Relaxed structures: Fm-3m Al(111) on Fd-3m Gd2Sn2O7(110)

11 cells of Al(111) on 1 of Gd2Sn2O7(110), with [2-31] along [1-10]; the film is strained by +4.3% and −2.2% in the plane and −0.5% along its normal. The learned potential PET-MAD placed the film on the substrate, for up to three pairs of terminations. DFT then relaxed up to 6 Å on each side of the interface, with the rest of the substrate held and the rest of the film rigid, and the same atoms of each slab alone.

The interface (Al66Gd20O70Sn20), relaxed in r2SCAN+rVV10:
176
Lattice="7.375 0 0 0 10.4299 0 0 0 46.08" pbc="T T F"
O 1.717 2.606 6.84
O 5.655 2.608 6.84
Sn 7.374 3.713 7.098
Gd 3.686 3.908 7.147
O 1.496 5.179 7.262
O 5.879 5.178 7.263
O 3.687 5.889 8.496
Sn 1.758 6.423 8.832
Sn 5.617 6.423 8.832
O 0 7.39 8.8
O 3.686 10.334 8.786
Gd 1.851 1.314 8.868
Gd 5.525 1.315 8.866
O 3.686 2.787 8.914
O -0.001 2.985 8.943
O 7.374 0.163 8.954
O 2.146 7.835 10.25
O 5.227 7.836 10.25
O 1.62 5.188 10.423
O 5.757 5.188 10.423
Sn 3.687 9.184 10.525
Gd 0 9.181 10.569
Sn 0.001 3.899 10.711
Gd 3.689 3.805 10.816
O 1.586 2.621 10.985
O 5.789 2.622 10.987
O 2.111 10.4 10.985
O 5.262 10.401 10.986
O 0 0.397 12.505
Sn 1.844 1.304 12.505
Sn 5.531 1.304 12.505
O 3.688 2.21 12.505
O 0 4.818 12.505
O 3.688 5.215 12.505
Gd 1.844 6.519 12.505
Gd 5.531 6.519 12.505
O 0 7.822 12.505
O 3.688 8.22 12.505
O 2.125 0 14.068
O 5.25 0 14.068
O 1.563 2.608 14.068
O 5.812 2.608 14.068
Sn 0 3.911 14.349
Gd 3.688 3.911 14.349
Gd 0 9.126 14.349
Sn 3.688 9.126 14.349
O 1.563 5.215 14.63
O 5.812 5.215 14.63
O 2.125 7.822 14.63
O 5.25 7.822 14.63
O 0 0 16.193
Gd 1.844 1.304 16.193
Gd 5.531 1.304 16.193
O 3.688 2.608 16.193
O 0 3.005 16.193
O 3.688 5.612 16.193
Sn 1.844 6.519 16.193
Sn 5.531 6.519 16.193
O 0 7.425 16.193
O 3.688 10.033 16.193
O 1.563 5.215 17.755
O 5.812 5.215 17.755
O 2.125 7.822 17.755
O 5.25 7.822 17.755
Sn 0 3.911 18.036
Gd 3.688 3.911 18.036
Gd 0 9.126 18.036
Sn 3.688 9.126 18.036
O 2.125 0 18.317
O 5.25 0 18.317
O 1.563 2.608 18.317
O 5.812 2.608 18.317
O 7.373 0.408 19.839
O 3.658 5.242 19.849
Gd 5.5 6.55 19.836
Sn 1.831 1.293 19.86
Sn 5.542 1.29 19.871
O 3.689 2.206 19.891
O 0.076 4.802 19.896
Gd 1.827 6.562 19.893
O 7.337 7.82 19.877
O 3.694 8.223 19.893
O 5.238 10.345 21.369
O 2.102 10.394 21.379
O 1.557 2.581 21.453
O 5.878 2.562 21.45
Sn 0.048 3.906 21.742
Gd 3.648 3.916 21.662
Sn 3.643 9.114 21.787
Gd 7.329 9.072 21.82
O 5.826 5.152 21.924
O 2.047 7.825 21.969
O 5.145 7.75 22.06
O 1.575 5.19 22.227
Gd 1.892 1.147 23.417
Gd 5.469 1.161 23.404
O 3.662 2.605 23.405
O 7.365 0.061 23.482
Sn 5.59 6.37 23.482
O 3.836 5.436 23.628
O 7.246 7.385 23.591
O 3.663 10.143 23.57
O 7.331 2.983 23.658
Sn 1.881 6.737 23.749
Gd 3.75 3.81 25.156
O 5.981 5.286 25.329
Sn 0.144 3.461 25.533
O 5.181 1.955 25.62
O 1.972 2.178 25.674
O 1.699 4.827 25.765
Al 6.074 6.005 26.989
Al 5.01 1.195 27.184
Al 2.263 1.972 27.427
Al 1.603 5.207 27.509
Al 0.866 7.868 27.633
Al 3.575 7.012 27.727
Al 5.594 8.796 27.652
Al 2.948 9.736 27.716
Al 0.206 0.171 27.786
Al 6.818 3.217 28.021
Al 4.172 4.136 28.115
Al 1.27 3.404 29.892
Al 0.446 6.258 29.938
Al 1.839 0.564 30.025
Al 6.521 1.487 30.045
Al 3.88 2.352 30.029
Al 5.198 7.192 29.984
Al 2.483 8.186 30.01
Al 7.198 9.066 30.004
Al 4.538 10.043 30.001
Al 3.096 5.409 30.104
Al 5.828 4.427 30.152
Al 3.45 0.901 32.295
Al 0.768 1.849 32.295
Al 5.461 2.797 32.295
Al 2.779 3.746 32.295
Al 0.097 4.694 32.295
Al 4.79 5.642 32.295
Al 2.109 6.59 32.295
Al 6.802 7.538 32.295
Al 4.12 8.486 32.295
Al 1.438 9.435 32.295
Al 6.131 10.383 32.295
Al 0.321 0.269 34.58
Al 5.014 1.217 34.58
Al 2.332 2.165 34.58
Al 7.025 3.114 34.58
Al 4.343 4.062 34.58
Al 1.662 5.01 34.58
Al 6.355 5.958 34.58
Al 3.673 6.906 34.58
Al 0.991 7.854 34.58
Al 5.684 8.803 34.58
Al 3.003 9.751 34.58
Al 1.929 0.57 36.856
Al 6.622 1.518 36.856
Al 3.94 2.467 36.856
Al 1.258 3.415 36.856
Al 5.951 4.363 36.856
Al 3.27 5.311 36.856
Al 0.588 6.259 36.856
Al 5.281 7.207 36.856
Al 2.599 8.156 36.856
Al 7.292 9.104 36.856
Al 4.611 10.052 36.856
Al 3.515 0.875 39.161
Al 0.834 1.823 39.161
Al 5.527 2.771 39.161
Al 2.845 3.719 39.161
Al 0.163 4.668 39.161
Al 4.856 5.616 39.161
Al 2.175 6.564 39.161
Al 6.868 7.512 39.161
Al 4.186 8.46 39.161
Al 1.504 9.408 39.161
Al 6.197 10.357 39.161

The strained slab of Fm-3m Al(111) alone (Al66), relaxed in r2SCAN+rVV10:
66
Lattice="7.375 0 0 0 10.4299 0 0 0 25.6" pbc="T T F"
Al 0.196 0.527 7.078
Al 4.89 1.476 7.078
Al 2.208 2.423 7.079
Al 6.901 3.372 7.079
Al 4.22 4.32 7.078
Al 1.537 5.268 7.078
Al 6.231 6.216 7.078
Al 3.549 7.164 7.078
Al 0.867 8.112 7.078
Al 5.56 9.061 7.078
Al 2.878 10.009 7.078
Al 1.789 0.825 9.381
Al 6.482 1.773 9.382
Al 3.8 2.721 9.381
Al 1.119 3.669 9.381
Al 5.812 4.618 9.381
Al 3.13 5.566 9.381
Al 0.448 6.514 9.381
Al 5.141 7.462 9.381
Al 2.459 8.41 9.381
Al 7.153 9.358 9.381
Al 4.471 10.306 9.381
Al 6.073 0.182 11.657
Al 3.391 1.13 11.657
Al 0.71 2.078 11.657
Al 5.403 3.026 11.657
Al 2.721 3.974 11.657
Al 0.039 4.923 11.657
Al 4.732 5.871 11.657
Al 2.05 6.819 11.657
Al 6.744 7.767 11.657
Al 4.062 8.715 11.657
Al 1.38 9.663 11.657
Al 0.263 0.498 13.941
Al 4.956 1.446 13.941
Al 2.274 2.394 13.941
Al 6.967 3.342 13.941
Al 4.285 4.29 13.941
Al 1.603 5.239 13.941
Al 6.297 6.187 13.941
Al 3.615 7.135 13.941
Al 0.933 8.083 13.941
Al 5.626 9.031 13.941
Al 2.944 9.979 13.941
Al 1.871 0.799 16.218
Al 6.564 1.747 16.218
Al 3.882 2.695 16.218
Al 1.2 3.643 16.218
Al 5.893 4.592 16.218
Al 3.211 5.54 16.218
Al 0.53 6.488 16.218
Al 5.223 7.436 16.218
Al 2.541 8.384 16.218
Al 7.234 9.332 16.218
Al 4.552 10.281 16.218
Al 6.139 0.155 18.522
Al 3.457 1.104 18.522
Al 0.775 2.052 18.522
Al 5.469 3 18.522
Al 2.787 3.948 18.522
Al 0.105 4.896 18.522
Al 4.798 5.844 18.522
Al 2.116 6.793 18.522
Al 6.809 7.741 18.522
Al 4.128 8.689 18.522
Al 1.446 9.637 18.522
